Relaxed structures: HfPd on amorphous HfO2

The learned potential PET-MAD made the oxide and the electrode by melting and quenching. DFT then relaxed the atoms toward forces of 0.1 eV/Å.

A periodic stack of oxide and electrode (Hf75O84Pd32), relaxed in r2SCAN:
191
Lattice="10.5 0 0 0 10.5 0 0 0 26.1621" pbc="T T T"
Hf 4.301 0.066 0.276
Hf 0.882 1.385 0.456
O 7.525 5.348 0.656
O 5.41 2.224 0.829
Hf 10.199 8.621 0.767
Hf 7.495 1.257 0.852
O 9.406 2.061 0.9
O 10.182 4.777 1.279
O 0.852 10.154 1.421
O 8.612 9.883 1.498
O 2.211 5.376 1.59
O 5.995 0.034 1.679
O 1.335 7.741 1.669
O 5.322 4.688 1.897
O 6.643 7.433 1.863
O 3.648 9.526 1.932
O 1.151 2.413 2.14
O 9.472 7.301 2.224
O 7.41 2.717 2.526
Hf 9.742 3.247 2.574
Hf 0.707 6.051 2.73
Hf 7.027 5.536 2.762
O 3.71 1.454 2.916
Hf 5.202 2.888 2.894
Hf 8.03 8.59 2.954
Hf 2.035 9.087 3.044
Hf 4.987 10.285 3.452
O 8.777 4.788 3.595
O 0.868 4.195 3.796
Hf 2.086 2.426 3.898
O 1.387 0.265 4.002
O 9.364 1.878 3.984
O 6.724 9.522 4.106
O 5.854 1.5 4.315
O 3.747 3.539 4.344
O 6.267 4.225 4.33
O 7.488 6.869 4.275
O 1.209 7.541 4.284
O 3.698 8.993 4.44
O 9.312 9.277 4.495
Hf 7.56 2.469 4.869
Hf 10.263 0.536 5.184
O 1.005 2.178 5.64
Hf 8.59 5.708 5.587
O 8.213 0.811 5.935
O 4.635 6.066 5.878
Hf 4.725 4.145 6.02
O 0.077 5.776 5.979
Hf 7.682 9.373 6.019
O 8.971 3.668 6.117
Hf 4.279 7.959 6.206
Hf 0.483 7.781 6.309
O 5.768 9.17 6.352
O 8.755 7.578 6.546
O 6.471 3.149 6.599
Hf 0.663 3.873 6.71
O 0.097 9.798 6.779
O 2.842 3.652 6.945
O 2.38 8.118 6.913
Hf 7.985 3.617 8.028
Pd 5.597 2.392 8.636
Hf 8.055 7.142 8.566
Pd 7.384 9.729 8.693
Hf 10.372 10.307 8.749
Hf 3.034 2.886 8.829
Pd 0.038 2.499 8.985
Hf 2.629 8.215 8.995
Pd 9.742 5.186 9.13
Pd 5.273 7.804 9.125
Pd 1.79 5.474 9.192
Pd 0.072 7.725 9.461
Hf 5.011 0.018 9.763
Pd 2.312 0.394 9.808
Pd 7.979 1.519 9.999
Pd 6.761 5.315 10.197
Hf 4.125 5.563 10.374
Hf 8.476 9.5 11.029
Hf 5.831 2.803 11.219
Pd 8.742 3.83 11.198
Hf 1.007 3.623 11.295
Pd 0.117 0.889 11.469
Pd 3.775 8.893 11.503
Hf 9.254 6.566 11.617
Hf 6.319 7.595 11.684
Pd 1.672 6.182 11.925
Hf 0.965 8.868 11.884
Pd 6.274 0.219 12.188
Hf 3.074 1.024 12.433
Pd 3.573 3.741 12.356
Hf 8.644 1.844 12.898
Hf 3.871 6.721 13.315
Pd 10.144 4.739 13.425
Hf 7.347 4.846 13.445
Pd 1 2.305 13.765
Hf 8.405 8.508 13.871
Pd 2.695 9.198 14.011
Hf 5.287 9.578 14.348
Hf 6.024 2.191 14.43
Hf 0.558 7.195 14.536
Pd 6.21 7.095 14.618
Hf 2.143 4.54 14.686
Hf 0.39 10.381 14.664
Pd 4.925 4.603 14.782
Pd 3.433 2.095 15.155
Pd 8.074 0.33 15.269
Hf 9.546 2.932 15.672
Pd 8.838 5.81 15.707
Hf 3.325 7.495 16.113
Pd 5.585 0.535 16.554
Pd 2.755 10.397 16.638
Hf 9.3 8.335 16.832
Pd 7.201 3.167 16.886
Pd 1.033 5.552 16.933
Hf 6.286 5.774 16.955
Pd 10.284 0.565 17.13
Pd 6.653 8.579 17.076
Pd 3.677 4.705 17.157
Hf 1.6 2.824 17.413
Hf 4.83 2.534 17.895
Pd 1.271 8.265 17.882
Hf 7.816 0.665 18.065
Hf 9.352 4.922 18.258
Hf 4.461 9.251 18.418
O 7.3 5.847 18.795
Hf 2.833 6.236 19.045
Hf 1.48 0.084 19.169
O 2.082 2.119 19.387
O 4.452 7.34 19.692
Hf 6.821 7.659 19.769
O 5.441 2.644 19.878
O 8.63 3.763 19.894
Hf 6.715 4.247 19.977
O 7.602 0.63 20.085
O 9.9 5.9 20.095
O 3.345 10.114 20.274
Hf 0.085 7.83 20.43
O 8.547 8.329 20.483
O 5.699 9.254 20.457
O 0.056 10.166 20.472
Hf 5.443 0.811 20.816
O 2.774 4.803 20.791
O 2.034 7.182 20.852
Hf 2.462 2.921 21.208
O 6.543 6.048 21.165
Hf 3.822 8.416 21.343
O 0.402 3.148 21.588
Hf 9.453 4.486 21.639
Hf 8.811 10.248 21.551
O 4.129 2.038 21.986
O 7.367 3.898 22.084
O 6.67 0.786 22.476
O 0.056 8.783 22.483
Hf 2.222 5.892 22.586
O 0.09 6.046 22.561
O 4.287 6.433 22.61
O 9.182 1.366 22.733
O 4.706 9.298 22.914
O 2.006 1.152 23.044
O 2.521 8.128 22.998
Hf 6.191 5.61 23.123
O 8.171 9.069 23.097
O 2.285 3.806 23.2
Hf 0.345 2.277 23.584
Hf 7.476 2.364 23.646
O 9.255 3.634 23.728
O 5.579 3.623 23.904
Hf 9.586 7.494 23.891
O 6.236 7.597 23.858
Hf 1.522 9.709 23.858
Hf 6.441 9.745 23.932
Hf 3.716 2.322 24.109
O 7.993 5.868 24.202
Hf 4.098 7.727 24.412
O 4.971 0.863 24.591
O 2.616 6.249 24.633
O 0.236 0.634 24.811
O 0.429 8.502 25.027
O 7.502 0.666 25.065
O 10.482 5.955 25.193
O 3.026 9.32 25.215
O 5.258 5.994 25.328
O 0.671 3.249 25.418
O 7.454 3.14 25.578
O 3.592 3.81 25.616
Hf 9.133 4.575 25.641
O 8.565 8.036 25.651
O 5.5 8.91 25.712
O 2.774 1.364 25.864
Hf 1.854 4.925 25.923
Hf 6.823 7.186 26.003
Hf 5.59 4.08 26.102

A periodic stack of oxide and electrode (Hf75O84Pd32), relaxed in r2SCAN:
191
Lattice="10.5 0 0 0 10.5 0 0 0 26.0269" pbc="T T T"
O 3.765 3.717 0.004
Hf 3.012 1.792 0.166
O 8.659 3.23 0.443
O 1.723 5.755 0.382
Hf 6.694 2.707 0.542
Hf 6.04 6.814 0.549
Hf 5.477 10.194 0.712
O 1.583 8.31 0.904
O 4.429 8.442 0.89
O 6.993 8.689 0.938
O 4.242 6.03 1.057
O 9.877 5.316 1.192
O 9.639 8.135 1.232
O 4.886 1.641 1.285
O 2.398 0.356 1.536
Hf 0.139 3.452 1.6
Hf 0.342 9.885 1.64
O 2.22 2.916 1.874
O 7.421 6.129 1.882
Hf 0.632 6.722 1.954
Hf 3.811 4.319 2.125
O 5.782 3.879 2.154
O 0.03 1.498 2.268
O 7.315 1.955 2.43
O 8.935 9.986 2.683
O 5.579 10.183 2.693
Hf 8.018 8.101 2.763
O 0.999 4.843 3.103
O 2.534 7.402 3.192
Hf 4.117 8.782 3.237
Hf 2.253 1.331 3.377
Hf 7.366 4.497 3.389
Hf 5.621 1.61 3.542
O 9.206 3.486 3.526
O 9.684 7.055 3.462
O 5.793 7.717 3.463
Hf 8.891 1.274 3.589
O 1.176 9.951 3.672
O 3.847 2.69 3.774
O 3.856 5.237 3.861
O 3.779 0.181 4.268
O 7.448 5.994 4.615
O 1.067 2.179 4.699
O 6.17 3.483 4.669
O 7.106 0.884 4.759
O 7.877 8.489 4.796
Hf 0.536 4.022 4.912
Hf 2.851 6.577 5.054
O 9.639 0.391 5.241
O 4.063 8.289 5.254
Hf 9.305 6.964 5.457
O 0.945 7.461 5.455
Hf 4.377 3.891 5.618
Hf 6.115 7.423 5.563
Hf 0.668 9.535 5.599
O 2.223 4.695 5.744
O 9.669 5.018 6.014
O 4.767 5.936 6.006
Hf 8.006 10.318 6.329
O 4.302 1.906 6.38
Hf 4.24 10.351 6.4
O 9.541 8.73 6.611
O 6.092 9.403 6.561
O 2.26 9.852 6.691
O 7.823 6.775 6.967
Hf 8.57 4.8 7.837
Pd 8.12 1.976 7.95
Pd 0.713 1.965 8.269
Pd 3.942 5.548 8.271
Hf 8.836 8.003 8.443
Hf 4.07 2.092 8.536
Pd 6.112 4.002 8.499
Hf 2.082 10.269 8.733
Hf 1.7 4.383 8.896
Hf 6.437 9.766 9.024
Pd 4.061 8.473 9.073
Pd 6.334 6.719 9.154
Pd 10.235 6.165 9.665
Hf 9.401 0.565 9.787
Pd 9.676 3.493 9.99
Pd 0.413 8.765 10.142
Hf 6.783 2.228 10.285
Pd 2.459 6.757 10.479
Pd 4.503 0.363 10.644
Hf 4.304 4.477 10.675
Pd 7.973 8.116 10.883
Hf 7.882 5.341 11.03
Hf 2.067 2.235 11.121
Hf 5.271 7.648 11.398
Hf 0.848 5.064 11.849
Hf 2.573 9.252 11.891
Pd 0.272 0.191 12.175
Hf 7.428 10.309 12.162
Hf 9.183 2.463 12.402
Pd 6.582 3.389 12.664
Hf 10.089 7.887 12.678
Hf 4.56 1.427 13.054
Pd 3.166 6.751 13.188
Hf 3.312 4.144 13.472
Pd 8.816 5.232 13.587
Pd 7.34 8.038 13.603
Pd 0.984 2.664 13.727
Hf 6.079 5.741 13.818
Pd 2.383 0.292 14.289
Pd 7.038 1.163 14.303
Hf 4.784 8.922 14.447
Hf 9.917 0.109 14.685
Hf 1.642 8.125 14.849
Hf 0.868 5.071 15.145
Pd 5.364 3.375 15.15
Hf 8.522 3.054 15.378
Hf 9.091 7.353 15.633
Hf 2.927 2.683 16.021
Pd 4.736 0.534 16.072
Pd 6.289 7.296 16.138
Pd 7.642 9.782 16.051
Hf 3.706 5.854 16.178
Pd 0.371 2.041 16.6
Pd 3.859 8.353 17.044
Pd 10.25 9.452 17.034
Pd 9.508 4.997 17.073
Pd 6.704 2.032 17.197
Hf 6.753 4.851 17.181
Hf 2.307 10.354 17.207
Pd 1.584 4.365 17.698
Hf 1.011 7.191 17.734
Hf 8.872 1.09 18.02
Pd 4.395 3.914 17.97
Hf 6.179 9.31 18.098
Pd 3.316 6.336 18.846
O 2.581 0.579 19.099
O 7.348 4.918 19.102
Hf 1.235 2.095 19.441
O 10.433 7.183 19.496
O 7.344 8.216 19.489
O 9.814 1.677 19.849
Hf 8.408 6.494 19.833
O 5.521 9.962 19.942
O 1.669 3.884 20.195
Hf 4.016 0.671 20.581
O 4.654 2.658 20.554
Hf 1.185 5.875 20.633
Hf 6.312 4.037 20.696
O 9.694 5.331 20.956
O 9.013 9.896 21.138
Hf 6.973 9.207 21.225
O 3.179 5.792 21.315
O 6.957 5.838 21.313
O 2.355 1.715 21.406
O 7.928 3.185 21.532
O 3.145 9.412 21.602
Hf 8.839 1.329 21.703
Hf 3.134 3.632 21.724
O 6.915 0.687 21.847
O 1.272 7.483 21.973
O 8.393 7.693 21.99
O 5.479 7.903 22.069
Hf 3.439 7.515 22.347
Hf 10.238 8.724 22.343
O 5.088 4.36 22.418
O 4.566 0.753 22.64
Hf 9.438 4.375 22.638
O 1.154 4.652 22.558
O 10.088 2.509 22.903
O 0.682 10.448 22.927
Hf 6.913 6.855 23.197
Hf 2.887 10.423 23.391
O 3.084 3.287 23.736
O 7.796 5.028 23.668
Hf 6.271 0.729 23.81
O 8.588 0.663 23.779
O 6.855 9.17 23.928
O 3.062 8.56 24.146
O 3.021 6.007 24.154
O 9.798 8.44 24.192
Hf 4.908 4.401 24.411
Hf 10.475 1.222 24.454
O 10.137 5.051 24.492
O 6.026 2.627 24.56
Hf 1.635 4.589 24.557
O 5.371 6.527 24.586
O 1.883 0.755 24.917
O 4.379 0.366 25.106
O 7.81 7.074 25.249
Hf 8.418 9.184 25.361
O 0.87 2.896 25.694
Hf 8.538 5.217 25.698
O 7.045 0.606 25.87
O 6.48 4.711 25.904
Hf 2.99 7.306 25.862
O 9.9 0.058 26.016

A periodic stack of oxide and electrode (Hf75O84Pd32), relaxed in r2SCAN:
191
Lattice="10.5 0 0 0 10.5 0 0 0 25.857" pbc="T T T"
Hf 0.93 4.068 0.059
Hf 1.07 0.522 0.401
Hf 4.768 5.668 0.528
O 0.504 9.096 0.453
O 9.181 0.574 0.575
Hf 7.698 3.82 0.625
O 2.835 7.451 0.648
O 7.179 9.117 0.644
O 6.939 5.6 1.047
O 5.391 1.345 1.093
Hf 3.794 2.854 1.094
O 9.141 7.548 1.121
Hf 0.827 7.308 1.329
O 5.274 7.324 1.62
O 1.886 3.349 1.778
O 9.748 3.525 1.763
Hf 3.955 8.851 1.942
O 2.359 10.074 1.866
Hf 7.264 7.394 1.988
O 7.383 2.69 2.237
O 4.418 4.583 2.161
O 0.586 1.129 2.319
Hf 9.108 1.482 2.473
O 0.588 5.827 2.699
O 7.655 0.228 3.036
Hf 5.933 1.42 3.107
O 4.064 2.287 3.066
O 4.875 10.156 3.135
O 0.49 8.35 3.205
Hf 0.704 3.784 3.45
O 7.948 6.075 3.593
Hf 1.233 10.171 3.62
O 3.321 8.206 3.821
O 6.633 8.335 3.818
Hf 4.328 4.049 4.138
O 9.279 2.614 4.181
O 2.463 4.829 4.262
Hf 10.093 6.809 4.318
O 9.877 0.133 4.404
O 6.224 3.159 4.487
Hf 8.04 4.22 4.588
O 5.071 5.868 4.611
O 10.012 4.854 4.812
O 1.175 2.34 4.931
Hf 7.983 9.799 4.879
O 2.683 10.496 4.968
O 6.124 0.601 5.074
Hf 3.002 6.615 5.114
Hf 4.55 9.639 5.122
O 8.774 7.983 5.219
Hf 6.616 7.046 5.4
O 1.049 7.034 5.709
O 4.056 2.825 5.829
Hf 9.825 1.796 6.101
O 4.497 7.798 6.121
O 7.633 5.466 6.151
Hf 2.497 1.612 6.366
O 8.014 2.992 6.364
O 6.671 8.907 6.375
Hf 5.851 2.112 6.517
O 8.381 0.332 6.593
O 4.306 0.379 6.833
O 0.731 0.592 6.94
Pd 3.077 4.75 7.264
Hf 1.072 6.558 7.759
Hf 7.931 4.378 7.957
Pd 0.761 3.507 8.092
Hf 4.199 7.054 8.051
Hf 7.274 9.856 8.143
Pd 5.463 4.739 8.734
Hf 3.947 0.041 8.861
Hf 0.933 0.94 8.943
Pd 6.457 2.046 9.021
Pd 7.368 6.85 9.302
Pd 2.286 8.336 9.531
Hf 3.55 2.933 9.58
Pd 9.876 5.435 9.55
Pd 9.198 2.773 9.702
Pd 9.9 8.142 9.658
Pd 2.227 5.229 9.823
Pd 8.968 0.214 9.872
Pd 5.227 8.464 9.981
Pd 5.526 0.477 11.02
Hf 4.579 5.971 11.023
Hf 7.505 9.023 11.345
Pd 2.433 1.225 11.366
Pd 5.792 3.536 11.399
Hf 0.51 3.324 11.497
Hf 7.954 5.359 11.5
Hf 0.987 6.709 11.552
Hf 0.298 9.932 11.71
Hf 7.876 1.78 11.903
Pd 3.093 3.933 12.245
Hf 3.436 9.209 12.154
Pd 9.218 7.698 12.778
Pd 6.183 7.201 12.872
Hf 4.505 1.696 13.065
Pd 3.205 6.591 13.302
Pd 9.834 5.235 13.6
Pd 6.133 10.009 13.624
Pd 9.77 2.393 13.684
Pd 7.438 3.942 13.858
Hf 1.512 1.013 14.059
Hf 5.059 4.796 14.12
Hf 8.856 10.08 14.087
Hf 1.253 8.25 14.25
Hf 1.596 4.503 14.464
Hf 7.862 6.644 14.996
Hf 4.632 7.996 15.024
Hf 6.692 1.735 15.138
Pd 3.638 10.421 15.22
Pd 3.655 2.872 15.416
Hf 9.166 3.772 16.044
Pd 9.641 1.18 16.182
Pd 10.123 8.968 16.221
Pd 6.355 9.784 16.477
Pd 1.269 3.297 16.834
Hf 6.189 4.008 16.945
Pd 2.211 8.222 16.939
Hf 3.405 5.484 16.957
Hf 0.22 6.41 16.97
Pd 5.894 6.736 17.03
Hf 1.486 0.302 17.192
Hf 4.39 1.531 17.568
Pd 8.215 5.616 17.789
Hf 8.173 8.356 17.758
Hf 7.537 1.458 17.984
Hf 4.526 8.777 18.121
O 3.37 5.206 19.026
O 0.902 0.129 19.113
O 0.363 6.422 19.143
Hf 1.431 4.646 19.309
O 3.695 2.161 19.426
O 9.081 8.404 19.538
Hf 0.712 8.618 19.569
O 7.645 2.009 19.906
Hf 5.183 5.698 19.887
O 4.682 7.873 19.97
O 1.049 2.842 20.121
O 5.739 3.783 20.325
Hf 2.173 1.176 20.359
Hf 5.521 1.712 20.398
O 9.532 4.413 20.449
Hf 9.174 6.529 20.685
O 7.143 5.832 20.906
O 6.13 10.203 21.018
O 2.124 9.453 21.072
Hf 7.685 3.688 21.2
Hf 4.276 9.31 21.318
O 1.886 4.978 21.396
O 0.256 7.69 21.369
O 3.88 0.856 21.641
O 4.537 5.873 21.843
O 9.755 10.125 21.841
Hf 0.384 3.63 22.001
O 7.752 7.915 22.017
Hf 7.843 9.834 22.045
O 6.634 2.108 22.192
O 1.525 1.798 22.332
O 9.587 5.543 22.528
O 9.185 2.672 22.618
Hf 6.319 6.591 22.849
Hf 0.718 9.06 22.837
O 5.015 8.44 22.991
O 6.821 4.559 23.065
Hf 2.939 5.296 23.11
O 3.912 3.333 23.304
O 2.197 7.202 23.459
Hf 3.085 1.402 23.564
Hf 5.838 2.989 23.807
O 1.244 4.24 23.794
O 2.557 9.843 23.773
O 5.056 1.041 24.109
O 9.922 8.029 24.06
O 7.813 10.281 24.069
O 10.498 0.004 24.343
Hf 9.213 1.626 24.319
Hf 9.321 6.085 24.348
O 4.622 6.344 24.423
O 7.495 6.808 24.462
Hf 3.589 8.195 24.513
O 7.372 2.152 25.128
O 9.131 4.196 25.148
O 0.31 2.247 25.343
Hf 6.148 0.16 25.557
O 2.769 1.57 25.615
Hf 9.063 9.143 25.573
O 3.028 4.544 25.742
O 0.425 6.012 25.729
O 5.56 3.797 25.772
O 4.561 9.435 25.849

A periodic stack of oxide and electrode (Hf75O84Pd32), relaxed in r2SCAN:
191
Lattice="10.5 0 0 0 10.5 0 0 0 25.9925" pbc="T T T"
Hf 5.279 1.574 0.102
Hf 3.003 9.138 0.134
Hf 5.452 6.706 0.273
Hf 8.016 4.492 0.447
Hf 8.495 9.023 0.45
Hf 0.231 1.467 0.454
O 6.616 8.475 0.59
O 1.714 0.123 0.944
O 4.306 0.023 1.004
O 3.854 2.673 1.146
O 1.436 5.267 1.085
O 1.891 7.734 1.063
O 9.77 7.605 1.213
O 4.123 5.372 1.276
O 6.671 0.804 1.377
O 6.939 5.808 1.562
O 4.359 7.913 1.687
O 9.477 1.515 1.947
O 1.307 2.511 1.98
O 9.178 4.436 2.129
O 6.633 3.309 2.329
Hf 5.746 9.53 2.336
Hf 2.82 6.566 2.446
O 8.264 9.297 2.494
Hf 2.74 0.992 2.67
Hf 4.548 3.773 2.729
Hf 0.639 4.228 2.718
Hf 7.854 1.656 2.964
O 2.715 4.615 3.21
Hf 9.783 8.001 3.199
O 0.685 9.339 3.428
O 3.838 9.9 3.425
O 0.894 6.427 3.459
Hf 7.487 5.006 3.59
O 5.417 5.207 3.79
O 4.141 2.193 3.872
O 6.356 0.624 3.951
O 8.835 6.418 4.069
O 6.079 8.536 4.058
O 1.752 1.134 4.368
O 8.162 3.212 4.448
O 3.295 6.898 4.459
O 8.888 0.653 4.624
O 0.693 3.954 4.764
O 9.289 8.667 5.223
Hf 3.987 8.8 5.182
Hf 7.322 9.706 5.235
Hf 0.538 10.127 5.229
Hf 1.637 5.773 5.314
O 7.05 5.665 5.556
Hf 5.282 1.586 5.666
O 3.084 4.44 5.807
Hf 4.914 5.484 5.754
O 2.158 9.174 5.845
Hf 1.923 2.665 5.972
Hf 8.921 2.202 6.064
O 5.262 10.085 6.057
O 5.67 3.537 6.218
Hf 8.566 6.839 6.195
O 0.245 1.439 6.269
O 4.862 7.375 6.431
O 7.28 1.03 6.525
O 0.011 6.101 6.469
O 3.495 1.571 6.609
O 7.248 8.305 6.734
Pd 2.201 7.462 8.083
Hf 6.157 3.907 8.178
Hf 5.937 7.488 8.159
Pd 10.115 0.297 8.534
Hf 0.314 5.61 8.519
Hf 7.123 1.017 8.638
Pd 9.295 3.123 8.563
Pd 10.09 8.103 8.565
Hf 3.852 1.535 8.65
Pd 1.65 3.308 8.656
Pd 3.782 5.276 8.676
Pd 8.007 5.919 8.883
Pd 7.895 9.16 9.595
Pd 2.36 9.865 9.57
Pd 5.298 9.634 9.986
Hf 3.556 7.555 10.357
Hf 1.009 1.514 10.451
Pd 5.763 2.127 10.718
Pd 5.72 5.024 10.661
Pd 8.843 1.204 10.809
Hf 8.114 3.838 10.838
Hf 10.274 9.135 10.905
Hf 3.192 3.866 11.045
Pd 0.447 4.085 11.112
Pd 9.534 6.387 11.177
Hf 6.978 7.25 11.328
Hf 3.752 0.514 11.698
Hf 7.142 10.207 12.266
Hf 1.504 6.38 12.364
Pd 1.828 9.11 12.57
Hf 4.45 6.03 12.867
Pd 4.651 8.814 12.882
Pd 1.942 2.122 12.996
Pd 7.948 2.285 13.156
Pd 7.248 5.055 13.245
Hf 5.38 3.028 13.307
Hf 10.158 0.508 13.467
Hf 9.807 4.305 13.622
Hf 9.355 7.735 13.572
Pd 6.787 7.635 14.082
Pd 5.818 0.671 14.496
Hf 2.701 4.242 14.564
Hf 3.131 0.297 14.819
Hf 2.899 7.428 14.944
Pd 0.476 6.174 15.019
Pd 0.76 9.191 15.16
Pd 0.363 2.474 15.319
Hf 7.927 9.756 15.402
Hf 5.54 5.607 15.593
Hf 7.885 2.568 15.846
Pd 5.074 8.822 15.86
Pd 8.304 6.122 16.041
Pd 5.218 2.901 16.086
Pd 2.67 1.803 16.85
Hf 10.262 4.424 16.928
Hf 0.28 0.493 17.108
Pd 1.966 6.115 17.25
Hf 10.201 7.782 17.268
Hf 2.866 8.963 17.539
Hf 5.402 0.621 17.561
Hf 3.613 4.059 17.762
Hf 6.787 7.926 17.818
Pd 8.202 10.379 17.843
Pd 4.496 6.658 17.942
Hf 7.109 4.765 18.125
O 0.824 0.811 19.012
O 10.185 7.581 19.309
O 4.761 0.831 19.521
O 2.786 9.533 19.563
O 3.597 3.367 19.722
Hf 2.711 1.208 19.79
Hf 0.529 9.414 19.849
O 6.781 8.402 19.959
O 6.251 4.413 20.089
O 8.719 5.228 20.18
O 7.137 2.043 20.324
Hf 4.693 8.918 20.371
O 9.79 2.646 20.64
Hf 3.61 5.374 20.603
Hf 6.895 6.393 20.606
O 9.386 10.199 20.697
Hf 5.306 2.528 20.911
O 1.739 5.676 20.915
Hf 10.386 6.378 20.958
O 4.873 6.937 21.039
Hf 8.125 3.498 21.219
O 1.439 0.287 21.341
O 8.529 7.449 21.677
O 0.731 8.193 21.675
Hf 7.79 9.394 21.659
O 5.871 10.052 21.706
O 3.611 1.607 21.772
Hf 10.203 1.291 21.951
O 4.449 4.28 22.09
O 3.63 8.96 22.227
O 7.109 5.267 22.475
O 6.442 2.665 22.702
O 1.132 2.898 22.654
O 9.886 5.542 22.796
O 8.521 0.349 22.911
Hf 1.784 9.318 22.95
O 9.024 2.854 23.069
O 6.923 8.345 23.389
Hf 2.6 1.818 23.53
Hf 5.172 9.455 23.598
Hf 5.681 4.303 23.695
Hf 8.293 6.654 23.667
O 0.883 0.533 23.754
Hf 0.087 3.985 24.05
O 3.372 10.479 24.341
Hf 7.991 1.609 24.377
O 6.149 0.517 24.573
O 4.107 2.84 24.556
O 1.562 5.361 24.59
O 1.616 8.316 24.673
O 9.352 7.966 24.791
O 4.388 5.42 24.856
O 6.908 5.768 24.977
O 4.507 8.167 25.034
O 1.535 2.8 25.239
O 9.442 5.429 25.306
O 6.724 3.096 25.413
O 9.405 2.877 25.501
O 9.062 0.292 25.631
Hf 0.544 6.875 25.71
Hf 2.929 4.333 25.767
